Relaxed point defects in Ca3Al2P4 (C2/c)

Each is one defect in a periodic cell, named by the atoms that it adds and removes. Nearby atoms may have rearranged, and its site needn't be the most stable one. Unless it was free, the lattice is the bulk crystal's, which may come from another functional.

One interstitial Ga atom (Al12Ca18GaP24, charge +3), relaxed in r2SCAN:
55
Lattice="0 9.8209 0 -6.3937 4.9104 6.4263 12.5534 0 6.5269" pbc="T T T"
Ca -0.015 1.214 1.604
Ga -0.033 7.868 1.628
Al 3.686 3.679 2.692
Al -2.689 8.712 2.745
P 1.8 8.958 2.7
P 1.372 3.232 3.128
P -1.369 6.717 3.335
P 4.757 1.614 3.387
Ca 1.587 6.045 3.443
Ca -1.553 3.705 3.528
Ca 4.784 8.492 3.469
P 4.343 5.708 3.712
P -2.075 10.746 3.692
Al 2.454 11.074 3.86
Ca 6.26 3.872 4.879
Ca -0.079 8.918 4.919
Al 10.059 1.249 5.887
P 8.191 5.706 6.044
P -4.321 5.836 5.96
Al 3.71 6.071 5.955
Al -2.614 11.09 5.959
Ca -4.881 8.611 6.147
P 1.91 10.616 6.066
Ca 10.939 6.046 6.295
P 1.382 6.57 6.335
Ca 7.74 8.491 6.295
P 7.758 1.623 6.364
Ca 1.462 3.596 6.41
P -5.064 11.636 6.352
P 11.145 3.226 6.607
P 4.818 8.086 6.639
Ca 4.725 11.036 6.635
P -1.496 13.06 6.655
Ca -1.529 6.232 6.762
P 4.271 4.008 6.912
P -2.126 9.008 6.874
Al -3.743 13.623 6.914
Al 2.51 8.56 7.05
P 10.691 8.953 7.042
Al 8.837 3.678 7.066
Ca 6.223 5.82 8.071
Ca -0.094 10.732 8.102
Al 3.62 13.469 9.133
P 8.242 4.094 9.308
P 1.842 8.916 9.264
Ca 7.654 11.143 9.395
Ca 1.404 6.123 9.531
P 7.619 8.157 9.524
P 1.311 13 9.536
Ca 4.667 8.505 9.784
P 4.746 11.472 9.841
P 4.23 5.706 10.112
Al 8.748 6.182 10.216
Al 2.417 10.979 10.221
Ca 6.201 13.826 11.273

One interstitial Ga atom (Al12Ca18GaP24, charge -1), loosely relaxed in r2SCAN:
55
Lattice="0 9.8209 0 -6.3937 4.9104 6.4263 12.5534 0 6.5269" pbc="T T T"
Ca -0.051 1.062 1.649
Ga -0.508 4.138 1.964
Al 3.782 3.672 2.695
Al -2.6 8.679 2.687
Ca 1.419 6.15 2.849
P 1.929 8.977 2.824
P 1.524 3.164 3.094
P 4.901 1.656 3.433
Ca 4.788 8.515 3.449
P -1.531 6.71 3.451
P 4.307 5.744 3.66
P -2.005 10.726 3.687
Al 2.581 10.992 3.825
Ca -2.203 3.706 4.144
Ca -0.063 8.858 4.831
Ca 6.31 3.948 4.886
Al 9.981 1.163 5.845
Al 3.639 6.113 5.866
P -4.349 5.772 5.974
Al -2.575 11.036 5.959
P 8.296 5.754 6.08
P 1.938 10.643 6.06
P -4.843 11.647 6.12
Ca 1.429 3.625 6.214
Ca -4.833 8.656 6.155
P 7.709 1.696 6.335
P 11.168 3.162 6.317
P 1.357 6.597 6.341
Ca 7.8 8.548 6.343
P 4.796 8.112 6.592
Ca 4.758 11.081 6.612
Ca -1.561 6.236 6.711
Ca 11.158 6.209 6.68
P 4.232 4.043 6.83
P -1.46 13.034 6.85
P -1.998 8.994 6.904
Al 8.923 3.69 7.042
Al 2.496 8.59 7.049
P 10.606 9.011 6.956
Al -3.808 13.563 7.041
Ca 6.178 5.886 8.007
Ca -0.034 10.776 8.115
Al 3.648 3.661 9.076
P 8.068 4.159 9.192
P 1.895 8.964 9.289
Ca 1.423 6.152 9.493
P 7.611 8.207 9.483
Ca 7.726 11.151 9.505
P 1.357 13.016 9.546
Ca 4.713 8.548 9.797
P 4.8 11.514 9.838
P 4.223 5.715 10.048
Al 8.714 6.237 10.22
Al 2.506 11.032 10.278
Ca 6.194 13.828 11.31

One interstitial Ga atom (Al12Ca18GaP24, atomic moments summing to 0.4 μB), loosely relaxed in r2SCAN:
55
Lattice="0 9.8209 0 -6.3937 4.9104 6.4263 12.5534 0 6.5269" pbc="T T T"
Ca -0.003 1.071 1.581
Ga 0.165 8.027 1.559
Al 3.755 3.693 2.659
P 2.164 8.915 2.895
P 1.446 3.196 3.087
Ca 1.515 6.071 3.312
P 4.888 1.694 3.39
Ca -1.562 3.649 3.403
P -1.498 6.571 3.39
Ca 4.878 8.534 3.483
P -1.991 10.62 3.581
P 4.355 5.736 3.686
Al -3.794 6.106 3.843
Al 2.595 11.033 3.816
Ca -0.02 8.87 4.78
Ca 6.273 3.916 4.89
Al -2.573 11.027 5.824
Al 9.946 1.207 5.93
Al 3.714 6.106 5.921
P 1.94 10.642 6.043
P 8.206 5.731 6.081
P -4.37 5.777 6.072
Ca -4.832 8.57 6.247
P -4.898 11.523 6.231
P 1.395 6.582 6.319
Ca 7.69 8.531 6.323
P 7.658 1.698 6.392
Ca 1.474 3.608 6.355
P -1.455 13.023 6.535
Ca 11.003 6.1 6.565
Ca -1.566 6.188 6.558
P 11.102 3.2 6.652
P 4.814 8.111 6.665
Ca 4.733 11.083 6.678
P -2.019 8.983 6.843
P 4.275 4.053 6.921
P 10.413 8.936 6.864
Al 2.508 8.594 7.043
Al -3.723 13.557 7.001
Al 8.797 3.69 7.111
Ca 6.242 5.844 8.136
Ca -0.072 10.759 8.061
Al 3.662 3.68 9.161
Al 9.901 8.563 9.151
P 1.872 8.963 9.274
P 8.178 4.058 9.35
Ca 1.421 6.173 9.481
P 1.351 13.022 9.519
P 7.617 8.106 9.613
Ca 7.707 11.092 9.556
Ca 4.693 8.523 9.872
P 4.769 11.492 9.896
P 4.221 5.741 10.138
Al 2.455 11.014 10.273
Ca 6.203 13.818 11.423

One interstitial Ga atom (Al12Ca18GaP24, charge +2, atomic moments summing to 0.5 μB), relaxed in r2SCAN:
55
Lattice="0 9.8209 0 -6.3937 4.9104 6.4263 12.5534 0 6.5269" pbc="T T T"
Ca 0.007 1.171 1.615
Ga -0.001 7.828 1.645
Al 3.728 3.685 2.676
Al -2.665 8.647 2.733
P 1.892 8.957 2.743
P 1.416 3.221 3.113
P 4.822 1.642 3.378
Ca 1.571 6.052 3.407
P -1.438 6.652 3.436
Ca -1.541 3.686 3.467
Ca 4.799 8.51 3.452
P -2.009 10.697 3.641
P 4.359 5.72 3.702
Al 2.522 11.059 3.838
Ca 6.28 3.886 4.882
Ca -0.044 8.907 4.892
Al 10.044 1.225 5.917
Al 3.731 6.083 5.944
Al -2.588 11.066 5.886
P -4.367 5.795 6.023
P 8.22 5.713 6.057
P 1.948 10.622 6.055
Ca -4.851 8.6 6.206
Ca 10.994 6.049 6.349
P 1.406 6.572 6.333
Ca 7.77 8.505 6.319
P -4.965 11.587 6.271
P 7.745 1.641 6.386
Ca 1.483 3.597 6.389
P 11.147 3.21 6.634
P 4.84 8.095 6.643
P -1.464 13.044 6.609
Ca -1.539 6.214 6.665
Ca 4.755 11.051 6.652
P 4.29 4.023 6.915
P -2.075 9.003 6.863
Al -3.719 13.578 6.935
Al 2.532 8.57 7.05
P 10.674 8.944 7.015
Al 8.84 3.679 7.086
Ca 6.247 5.832 8.094
Ca -0.074 10.745 8.086
Al 3.639 3.657 9.138
P 8.232 4.081 9.322
P 1.866 8.93 9.267
Ca 1.414 6.14 9.511
Ca 7.698 11.118 9.473
P 1.331 13.009 9.536
P 7.628 8.132 9.565
Ca 4.687 8.505 9.808
P 4.763 11.474 9.853
P 4.234 5.711 10.129
Al 2.438 10.99 10.234
Al 8.754 6.147 10.304
Ca 6.212 13.812 11.294

One interstitial Ga atom (Al24Ca36GaP48, charge +1), relaxed in r2SCAN:
109
Lattice="-12.6314 0 -0.0671 -0.156 0 12.9196 -6.3157 14.7313 -0.0335" pbc="T T T"
Ca -7.814 1.291 0.136
P -1.429 3.254 0.133
Ca -14.15 6.198 0.128
P -7.752 8.127 0.111
P -14.024 13.053 0.07
P -14.601 8.998 0.342
P -8.293 4.081 0.376
Al -16.305 13.525 0.389
Al -10.066 8.617 0.53
P -8.228 13.893 0.462
Al -3.745 3.711 0.574
Ca -12.651 1.173 1.556
Ca -6.335 5.897 1.588
Ca -12.651 10.8 1.554
Ga -6.339 12.658 1.583
Al -8.928 3.71 2.605
Al -15.238 8.617 2.576
P -17.09 13.89 2.649
Al -8.999 13.529 2.724
P -4.385 4.083 2.801
P -10.704 9.003 2.764
Ca -4.856 1.291 3.049
Ca -11.147 6.2 2.983
P -11.28 13.054 3.042
P -11.244 3.256 3.051
P -4.919 8.129 3.068
P -7.829 1.68 3.32
P -14.118 6.614 3.304
Ca -4.814 10.969 3.325
Ca -14.23 3.684 3.44
Ca -7.902 8.568 3.386
Ca -14.225 13.463 3.36
P -8.331 5.759 3.607
P -14.63 10.666 3.595
P -7.87 11.54 3.552
P -2.026 0.865 3.658
Al -10.134 1.26 3.75
Al -3.795 6.14 3.799
Al -10.181 11.045 3.817
Ca -6.385 3.953 4.819
Ca -12.697 8.833 4.789
Ca -6.395 13.807 4.875
Al -8.966 6.13 5.841
Al -15.256 11.033 5.84
Al -2.663 1.232 5.895
P -10.732 0.837 5.973
P -4.417 5.75 6.031
P -10.783 10.659 6.03
Ca -11.191 3.655 6.236
P -17.577 11.513 6.24
P -4.97 1.698 6.291
P -11.277 6.598 6.252
Ca -4.88 8.534 6.321
Ca -11.205 13.467 6.253
P -14.147 13.052 6.54
Ca -7.917 1.278 6.618
P -1.526 3.226 6.634
Ca -14.236 6.182 6.607
P -7.843 8.134 6.579
Ca -7.951 11.103 6.613
P -8.378 4.072 6.834
P -14.697 8.967 6.799
Al -16.448 13.521 6.945
P -8.388 13.914 6.865
Al -3.841 3.698 7.029
Al -10.157 8.599 6.983
Ca -12.73 0.986 8.017
Ca -6.413 5.864 8.05
Ca -12.728 10.765 8.012
Al -15.3 8.597 9.039
Al -8.988 3.695 9.07
Al -9.014 13.522 9.088
P -10.765 8.969 9.222
P -17.079 13.914 9.168
P -4.458 4.072 9.264
Ca -11.219 6.18 9.426
Ca -17.5 11.102 9.425
Ca -4.913 1.277 9.485
P -11.304 3.225 9.468
P -4.982 8.135 9.52
P -11.314 13.051 9.491
P -7.861 1.695 9.807
Ca -14.273 3.657 9.789
P -14.182 6.599 9.772
Ca -7.949 8.533 9.771
P -7.882 11.513 9.786
Ca -14.258 13.467 9.773
P -14.666 10.655 9.997
P -2.094 0.838 10.131
P -8.405 5.748 10.068
Al -10.167 1.232 10.206
Al -10.204 11.033 10.187
Al -3.86 6.13 10.256
Ca -12.76 8.83 11.234
Ca -6.437 13.805 11.229
Ca -6.445 3.951 11.279
Al -15.272 11.04 12.21
Al -9.034 6.137 12.298
P -10.798 0.862 12.445
Al -2.697 1.26 12.353
P -10.825 10.666 12.432
P -4.489 5.759 12.491
P -17.58 11.533 12.479
Ca -11.235 3.679 12.587
P -11.341 6.612 12.722
Ca -4.926 8.563 12.704
Ca -11.24 13.463 12.667
P -5.005 1.681 12.775
Ca -8.012 10.968 12.766
